Relaxed crystal structures

YNb3S6 (R32), relaxed in r2SCAN:
{"group": "R32", "cell": {"a": 5.827, "c": 20.547}, "sites": [["Y", "3a", 0, 0, 0], ["Nb", "9e", 0.3342, 0, 0.5], ["S", "18f", 0.6636, -0.0003, 0.0904]]}

YTa3S6 (R32), relaxed in r2SCAN:
{"group": "R32", "cell": {"a": 5.788, "c": 20.603}, "sites": [["Y", "3a", 0, 0, 0], ["Ta", "9e", 0.3345, 0, 0.5], ["S", "18f", 0.663, -0.0005, 0.0906]]}

CuTaS2 (P63/mmc), relaxed in r2SCAN:
{"group": "P6_3/mmc", "cell": {"a": 3.328, "c": 14.779}, "sites": [["Ta", "2c", "1/3", "2/3", 0.25], ["Cu", "2a", 0, 0, 0], ["S", "4e", 0, 0, 0.1452]]}

YAsS (C2/m), relaxed in r2SCAN:
{"group": "C2/m", "cell": {"a": 5.411, "b": 5.427, "c": 8.508, "beta": 90.45}, "sites": [["Y", "4i", 0.2447, 0, 0.2915], ["As", "4g", 0, 0.272, 0], ["S", "4i", 0.2521, 0, 0.6259]]}

CsYS2 (P63/mmc), relaxed in r2SCAN:
{"group": "P6_3/mmc", "cell": {"a": 4.086, "c": 16.096}, "sites": [["Y", "2a", 0, 0, 0], ["Cs", "2c", "1/3", "2/3", 0.25], ["S", "4f", "1/3", "2/3", 0.5911]]}

YNb3S6 (Cm), relaxed in r2SCAN:
{"group": "Cm", "cell": {"a": 5.842, "b": 10.113, "c": 7.05, "beta": 106.01}, "sites": [["Y", "2a", 0, 0, 0], ["Nb", "2a", 0.1685, 0, 0.5117], ["Nb", "4b", 0.1716, 0.3343, 0.5111], ["S", "2a", 0.4293, 0, 0.2803], ["S", "4b", 0.4259, 0.3314, 0.2802], ["S", "2a", 0.573, 0, 0.7416], ["S", "4b", 0.5844, 0.3289, 0.7418]]}
